Relaxed surfaces of Zr5AuIn2 (P4/mmm)

Miller indices refer to the conventional cell with roughly a = 6.3 Å, c = 4.2 Å. A slab's termination, or an adsorbate's site, needn't be the most stable one. Unless it was free, the lattice is the bulk crystal's, which may come from another functional.

A (110) slab (3 Au, 6 In and 15 Zr atoms), relaxed in PBEsol with the first 8 atoms held:
24
Lattice="4.2127 0 0 0 8.8879 0 0 0 26.1407" pbc="T T F"
Au 0 0 11.944
Zr 2.106 2.191 11.944
Zr 0 4.444 11.944
Zr 2.106 6.697 11.944
Zr 2.106 0 14.135
In 0 2.222 14.166
Zr 2.106 4.444 14.197
In 0 6.666 14.166
Zr 0 0 7.476
Zr 2.106 2.334 7.559
Zr 2.106 6.554 7.559
Au 0 4.444 7.738
Zr 2.106 0 9.685
In 0 2.176 9.726
Zr 2.106 4.444 9.701
In 0 6.712 9.726
Zr 2.106 2.245 16.37
Au 0 4.444 16.376
Zr 2.106 6.643 16.37
Zr 0 0 16.49
Zr 2.106 0 18.545
Zr 2.106 4.444 18.463
In 0 2.28 18.638
In 0 6.608 18.638

A (201) slab (5 Au, 10 In and 25 Zr atoms), relaxed in PBEsol:
40
Lattice="6.2847 0 0 0 10.5112 0 0 0 25.1102" pbc="T T F"
In 3.142 3.405 7.343
In 0 8.634 7.323
Zr 3.142 8.647 7.526
Zr 1.519 0.832 7.608
Zr 4.766 0.832 7.608
Zr 1.578 6.036 7.621
Zr 4.707 6.036 7.621
Au 0 3.463 7.688
Zr 3.142 1.484 10.01
Zr 1.572 4.154 10.021
Zr 4.713 4.154 10.021
Au 0 6.771 10.047
In 3.142 6.763 10.047
Zr 1.556 9.341 10.026
Zr 4.729 9.341 10.026
In 0 1.479 10.098
Zr 1.559 7.51 12.533
Zr 4.725 7.51 12.533
Zr 1.559 2.239 12.577
Zr 4.725 2.239 12.577
In 0 4.875 12.555
Zr 3.142 4.875 12.555
Au 0 10.13 12.555
In 3.142 10.13 12.555
In 0 8.27 15.012
Zr 1.556 0.408 15.085
Zr 4.729 0.408 15.085
Au 0 2.979 15.063
In 3.142 2.986 15.063
Zr 1.572 5.596 15.089
Zr 4.713 5.596 15.089
Zr 3.142 8.265 15.1
Au 0 6.287 17.422
Zr 1.578 3.714 17.489
Zr 4.707 3.714 17.489
Zr 1.519 8.917 17.502
Zr 4.766 8.917 17.502
Zr 3.142 1.103 17.584
In 0 1.115 17.787
In 3.142 6.345 17.767

A (001) slab (3 Au, 6 In and 15 Zr atoms), relaxed in PBEsol with the first 8 atoms held:
24
Lattice="6.2847 0 0 0 6.2847 0 0 0 25.5318" pbc="T T F"
Zr 1.549 1.549 11.713
Zr 4.735 1.549 11.713
Zr 1.549 4.735 11.713
Zr 4.735 4.735 11.713
Au 0 0 13.819
In 3.142 0 13.819
In 0 3.142 13.819
Zr 3.142 3.142 13.819
Zr 1.545 1.545 7.612
Zr 4.74 1.545 7.612
Zr 1.545 4.74 7.612
Zr 4.74 4.74 7.612
Au 0 0 9.591
In 3.142 0 9.626
In 0 3.142 9.626
Zr 3.142 3.142 9.58
Zr 1.581 1.581 15.938
Zr 4.704 1.581 15.938
Zr 1.581 4.704 15.938
Zr 4.704 4.704 15.938
Au 0 0 17.746
Zr 3.142 3.142 17.994
In 3.142 0 18.072
In 0 3.142 18.072

A (101) slab (6 Au, 12 In and 30 Zr atoms), relaxed in PBEsol:
48
Lattice="6.2847 0 0 0 15.132 0 0 0 25.4979" pbc="T T F"
In 0 12.808 7.584
Zr 3.142 12.806 7.676
Zr 1.594 0.092 8.559
Zr 4.69 0.092 8.559
Zr 1.434 7.673 8.764
Zr 4.85 7.673 8.764
In 3.142 2.624 8.895
In 3.142 10.075 9.037
Au 0 10.205 9.176
Au 0 2.526 9.304
Zr 1.566 4.902 10.153
Zr 4.719 4.902 10.153
Zr 1.574 12.469 10.185
Zr 4.71 12.469 10.185
Zr 3.142 7.375 11.09
In 0 14.882 11.127
Zr 3.142 14.918 11.064
In 0 7.237 11.281
Zr 1.592 2.303 11.677
Zr 4.693 2.303 11.677
Zr 1.557 9.821 11.751
Zr 4.728 9.821 11.751
Au 0 4.691 12.749
In 3.142 4.691 12.749
Au 0 12.257 12.749
In 3.142 12.257 12.749
Zr 1.557 14.694 13.747
Zr 4.728 14.694 13.747
Zr 1.592 7.079 13.821
Zr 4.693 7.079 13.821
In 0 2.146 14.217
Zr 3.142 2.007 14.408
In 0 9.632 14.371
Zr 3.142 9.596 14.434
Zr 1.566 4.481 15.345
Zr 4.719 4.481 15.345
Zr 1.574 12.046 15.313
Zr 4.71 12.046 15.313
Au 0 6.856 16.194
Au 0 14.31 16.322
In 3.142 14.439 16.461
In 3.142 6.758 16.603
Zr 1.434 1.71 16.734
Zr 4.85 1.71 16.734
Zr 1.594 9.29 16.938
Zr 4.69 9.29 16.938
Zr 3.142 11.708 17.822
In 0 11.707 17.914
